Relaxed structures: Pbca ZnSb(100) on I-4 ZnIn2Se4(001)

2 cells of ZnSb(100) on 4 of ZnIn2Se4(001), with [01-1] along [010]; the film is strained by +4.9% and −0.4% in the plane and −1.4% along its normal. The learned potential PET-MAD placed the film on the substrate, for up to three pairs of terminations. DFT then relaxed up to 6 Å on each side of the interface, with the rest of the substrate held and the rest of the film rigid, and the same atoms of each slab alone.

The interface (32 In, 64 Sb, 64 Se and 80 Zn atoms), relaxed in r2SCAN+rVV10:
240
Lattice="0 11.4088 0 -11.4088 0 0 0 0 60.48" pbc="T T F"
Se -6.979 1.73 7.319
Se -10.137 3.967 7.311
Se -6.979 7.435 7.319
Se -10.137 9.671 7.311
Se -1.123 1.814 7.501
Se -4.58 3.88 7.495
Se -1.123 7.518 7.501
Se -4.58 9.585 7.495
In -2.841 5.69 7.617
In -2.841 11.394 7.617
Zn -8.557 2.855 8.773
Zn -8.557 8.559 8.773
In -6.036 0.055 8.904
In -11.07 5.643 8.907
In -6.036 5.76 8.904
In -11.07 11.347 8.907
Zn -2.853 2.849 9.076
Zn -2.853 8.553 9.076
Se -4.12 1.234 10.415
Se -1.585 4.466 10.412
Se -4.12 6.938 10.415
Se -1.585 10.17 10.412
Se -9.683 1.389 10.493
Se -7.427 4.317 10.492
Se -9.683 7.093 10.493
Se -7.427 10.021 10.492
In -5.704 2.852 11.773
In 0 2.852 11.773
In -5.704 8.557 11.773
In 0 8.557 11.773
Se -7.207 1.229 13.142
Se -1.502 1.229 13.142
Se -9.907 4.476 13.142
Se -4.202 4.476 13.142
Se -7.207 6.933 13.142
Se -1.502 6.933 13.142
Se -9.907 10.18 13.142
Se -4.202 10.18 13.142
Zn -5.704 0 14.66
Zn 0 0 14.66
In -8.557 2.852 14.66
In -2.852 2.852 14.66
Zn -5.704 5.704 14.66
Zn 0 5.704 14.66
In -8.557 8.557 14.66
In -2.852 8.557 14.66
Se -10.18 1.502 16.178
Se -4.476 1.502 16.178
Se -6.933 4.202 16.178
Se -1.229 4.202 16.178
Se -10.18 7.207 16.178
Se -4.476 7.207 16.178
Se -6.933 9.907 16.178
Se -1.229 9.907 16.178
In -8.557 0 17.547
In -2.852 0 17.547
In -8.557 5.704 17.547
In -2.852 5.704 17.547
Se -7.054 1.624 18.916
Se -1.35 1.624 18.916
Se -10.059 4.081 18.916
Se -4.354 4.081 18.916
Se -7.054 7.328 18.916
Se -1.35 7.328 18.916
Se -10.059 9.785 18.916
Se -4.354 9.785 18.916
In -5.704 0 20.434
In 0 0 20.434
Zn -8.557 2.852 20.434
Zn -2.852 2.852 20.434
In -5.704 5.704 20.434
In 0 5.704 20.434
Zn -8.557 8.557 20.434
Zn -2.852 8.557 20.434
Se -9.785 1.35 21.951
Se -4.081 1.35 21.951
Se -7.328 4.354 21.951
Se -1.624 4.354 21.951
Se -9.785 7.054 21.951
Se -4.081 7.054 21.951
Se -7.328 10.059 21.951
Se -1.624 10.059 21.951
In -5.704 2.852 23.321
In 0 2.852 23.321
In -5.704 8.557 23.321
In 0 8.557 23.321
Se -7.169 1.076 24.49
Se -7.198 6.88 24.648
Se -1.502 6.873 24.63
Se -4.106 10.187 24.559
Se -4.106 4.402 24.698
Se -9.894 10.119 24.718
Se -9.979 4.455 24.775
Se -1.506 1.337 24.889
In -8.522 2.661 25.986
Zn -5.645 11.364 26.05
Zn -5.564 5.79 26.12
In -2.77 8.589 26.149
In -8.594 8.427 26.215
Zn -0.127 5.696 26.267
Zn -0.023 11.298 26.251
In -2.972 2.864 26.479
Se -6.769 4.011 27.326
Se -6.876 9.859 27.502
Se -4.481 7.355 27.647
Se -10.093 1.449 27.659
Se -1.282 9.896 27.739
Se -10.096 6.918 27.832
Se -4.319 1.039 27.868
Se -1.639 4.599 27.999
In -8.76 4.767 28.856
In -8.512 11.257 29.041
Zn -2.828 6.53 29.192
Sb -6.113 1.841 29.72
Sb -1.397 1.011 29.868
Sb -6.957 6.783 29.96
Sb -0.588 7.998 30.111
Zn -1.089 3.549 30.264
Zn -7.308 9.267 30.588
Zn -9.252 2.965 30.756
Zn -9.843 9.669 30.953
Zn -4.685 3.57 31.29
Sb -4.628 6.206 31.405
Sb -5.605 11.067 31.503
Zn -2.95 11.121 31.503
Sb -10.596 0.815 31.607
Sb -11.35 5.558 31.582
Zn -8.644 5.569 31.638
Sb -2.798 2.509 32.822
Sb -1.671 9.159 32.838
Sb -7.495 3.411 32.926
Sb -8.473 8.304 32.966
Zn -7.011 0.784 33.541
Zn -5.831 7.787 33.479
Zn -1.419 6.515 33.641
Zn -0.238 2.176 33.671
Zn -5.654 5.142 33.943
Zn -4.34 0.628 34.023
Zn -10.11 6.367 34.032
Zn -11.342 10.853 33.992
Sb -3.962 9.412 34.576
Sb -9.698 3.78 34.687
Sb -3.106 4.7 34.669
Sb -8.768 10.509 34.714
Sb -1.154 0.922 35.969
Sb -5.917 1.857 35.968
Sb -6.859 6.627 35.969
Sb -0.212 7.562 35.968
Zn -8.511 2.272 36.605
Zn -1.574 3.509 36.609
Zn -2.807 7.976 36.605
Zn -7.279 9.213 36.609
Zn -4.236 3.7 37.045
Zn -8.711 4.94 37.048
Zn -9.94 9.405 37.045
Zn -3.007 10.645 37.048
Sb -10.358 0.582 37.687
Sb -11.304 5.353 37.687
Sb -4.653 6.286 37.687
Sb -5.599 11.057 37.687
Sb -2.751 2.503 39.024
Sb -7.505 3.436 39.019
Sb -8.455 8.208 39.024
Sb -1.801 9.141 39.019
Zn -7.088 0.848 39.662
Zn -0.157 2.086 39.657
Zn -1.383 6.552 39.662
Zn -5.861 7.791 39.657
Zn -4.428 0.654 40.101
Zn -5.663 5.124 40.104
Zn -10.133 6.359 40.101
Zn -11.367 10.829 40.104
Sb -9.713 3.771 40.737
Sb -3.066 4.713 40.745
Sb -4.008 9.476 40.737
Sb -8.771 10.417 40.745
Sb -1.154 0.922 42.078
Sb -5.917 1.857 42.077
Sb -6.859 6.627 42.078
Sb -0.212 7.562 42.077
Zn -8.511 2.272 42.714
Zn -1.574 3.509 42.718
Zn -2.807 7.976 42.714
Zn -7.279 9.213 42.718
Zn -4.236 3.7 43.155
Zn -8.711 4.94 43.157
Zn -9.94 9.405 43.155
Zn -3.007 10.645 43.157
Sb -10.358 0.582 43.796
Sb -11.304 5.353 43.796
Sb -4.653 6.286 43.796
Sb -5.599 11.057 43.796
Sb -2.751 2.503 45.133
Sb -7.505 3.436 45.128
Sb -8.455 8.208 45.133
Sb -1.801 9.141 45.128
Zn -7.088 0.848 45.771
Zn -0.157 2.086 45.767
Zn -1.383 6.552 45.771
Zn -5.861 7.791 45.767
Zn -4.428 0.654 46.21
Zn -5.663 5.124 46.213
Zn -10.133 6.359 46.21
Zn -11.367 10.829 46.213
Sb -9.713 3.771 46.846
Sb -4.008 9.476 46.846
Sb -3.066 4.713 46.854
Sb -8.771 10.417 46.854
Sb -1.154 0.922 48.187
Sb -5.917 1.857 48.186
Sb -6.859 6.627 48.187
Sb -0.212 7.562 48.186
Zn -8.49 2.265 48.839
Zn -1.554 3.495 48.847
Zn -2.786 7.969 48.839
Zn -7.259 9.2 48.847
Zn -4.213 3.695 49.23
Zn -8.691 4.922 49.229
Zn -9.918 9.399 49.23
Zn -2.987 10.626 49.229
Sb -10.384 0.647 49.943
Sb -11.341 5.384 49.942
Sb -4.68 6.351 49.943
Sb -5.637 11.089 49.942
Sb -2.674 2.616 51.344
Sb -7.606 3.387 51.34
Sb -8.379 8.321 51.344
Sb -1.901 9.092 51.34
Zn -7.545 0.688 51.599
Zn -11.381 2.558 51.607
Zn -1.841 6.393 51.599
Zn -5.676 8.262 51.607
Zn -3.851 0.297 51.904
Zn -5.283 4.559 51.892
Zn -9.555 6.001 51.904
Zn -10.987 10.263 51.892
Sb -9.701 3.782 53.233
Sb -3.071 4.719 53.228
Sb -3.997 9.486 53.233
Sb -8.775 10.423 53.228

The strained slab of Pbca ZnSb(100) alone (64 Sb and 64 Zn atoms), relaxed in r2SCAN+rVV10:
128
Lattice="0 11.4088 0 -11.4088 0 0 0 0 38.4" pbc="T T F"
Sb -1.17 0.829 7.362
Sb -5.963 1.738 7.363
Sb -6.874 6.534 7.362
Sb -0.259 7.443 7.363
Zn -8.172 1.624 8.714
Zn -1.053 3.036 8.715
Zn -2.467 7.329 8.714
Zn -6.758 8.74 8.715
Zn -4.698 3.375 9.005
Zn -8.509 5.269 9.006
Zn -10.402 9.079 9.005
Zn -2.805 10.973 9.006
Sb -10.469 0.396 9.238
Sb -11.236 5.333 9.239
Sb -4.764 6.101 9.238
Sb -5.531 11.037 9.239
Sb -2.809 2.401 10.709
Sb -7.536 3.379 10.71
Sb -8.514 8.105 10.709
Sb -1.831 9.084 10.71
Zn -7.042 0.697 11.333
Zn -0.127 1.909 11.332
Zn -1.338 6.401 11.333
Zn -5.831 7.613 11.332
Zn -4.407 0.48 11.763
Zn -5.617 4.98 11.764
Zn -10.112 6.184 11.763
Zn -11.321 10.685 11.764
Sb -9.735 3.612 12.448
Sb -3.045 4.6 12.447
Sb -4.03 9.317 12.448
Sb -8.749 10.304 12.447
Sb -1.146 0.78 13.74
Sb -5.909 1.715 13.739
Sb -6.85 6.484 13.74
Sb -0.204 7.419 13.739
Zn -8.503 2.129 14.376
Zn -1.566 3.366 14.38
Zn -2.799 7.834 14.376
Zn -7.271 9.071 14.38
Zn -4.227 3.558 14.817
Zn -8.703 4.798 14.819
Zn -9.932 9.263 14.817
Zn -2.998 10.502 14.819
Sb -10.35 0.44 15.458
Sb -11.295 5.211 15.459
Sb -4.645 6.144 15.458
Sb -5.591 10.915 15.459
Sb -2.742 2.361 16.795
Sb -7.497 3.294 16.79
Sb -8.447 8.065 16.795
Sb -1.793 8.999 16.79
Zn -7.079 0.705 17.433
Zn -0.149 1.944 17.429
Zn -1.375 6.41 17.433
Zn -5.853 7.648 17.429
Zn -4.42 0.512 17.872
Zn -5.654 4.982 17.875
Zn -10.124 6.216 17.872
Zn -11.359 10.687 17.875
Sb -9.705 3.629 18.508
Sb -3.058 4.57 18.516
Sb -4 9.334 18.508
Sb -8.762 10.275 18.516
Sb -1.146 0.78 19.849
Sb -5.909 1.715 19.848
Sb -6.85 6.484 19.849
Sb -0.204 7.419 19.848
Zn -8.503 2.129 20.485
Zn -1.566 3.366 20.489
Zn -2.799 7.834 20.485
Zn -7.271 9.071 20.489
Zn -4.227 3.558 20.926
Zn -8.703 4.798 20.928
Zn -9.932 9.263 20.926
Zn -2.998 10.502 20.928
Sb -10.35 0.44 21.567
Sb -11.295 5.211 21.568
Sb -4.645 6.144 21.567
Sb -5.591 10.915 21.568
Sb -2.742 2.361 22.904
Sb -7.497 3.294 22.899
Sb -8.447 8.065 22.904
Sb -1.793 8.999 22.899
Zn -7.079 0.705 23.542
Zn -0.149 1.944 23.538
Zn -1.375 6.41 23.542
Zn -5.853 7.648 23.538
Zn -4.42 0.512 23.981
Zn -5.654 4.982 23.984
Zn -10.124 6.216 23.981
Zn -11.359 10.687 23.984
Sb -9.705 3.629 24.617
Sb -3.058 4.57 24.625
Sb -4 9.334 24.617
Sb -8.762 10.275 24.625
Sb -1.146 0.78 25.958
Sb -5.909 1.715 25.957
Sb -6.85 6.484 25.958
Sb -0.204 7.419 25.957
Zn -8.482 2.123 26.61
Zn -1.546 3.353 26.618
Zn -2.778 7.827 26.61
Zn -7.251 9.057 26.618
Zn -4.205 3.553 27.001
Zn -8.683 4.78 27
Zn -9.909 9.257 27.001
Zn -2.979 10.484 27
Sb -10.376 0.505 27.714
Sb -11.333 5.242 27.713
Sb -4.672 6.209 27.714
Sb -5.629 10.947 27.713
Sb -2.666 2.474 29.115
Sb -7.597 3.245 29.111
Sb -8.37 8.178 29.115
Sb -1.893 8.95 29.111
Zn -7.537 0.546 29.37
Zn -11.372 2.416 29.379
Zn -1.832 6.25 29.37
Zn -5.668 8.12 29.379
Zn -3.843 0.154 29.675
Zn -5.274 4.417 29.663
Zn -9.547 5.859 29.675
Zn -10.979 10.121 29.663
Sb -9.693 3.64 31.004
Sb -3.063 4.577 31
Sb -3.989 9.344 31.004
Sb -8.767 10.281 31
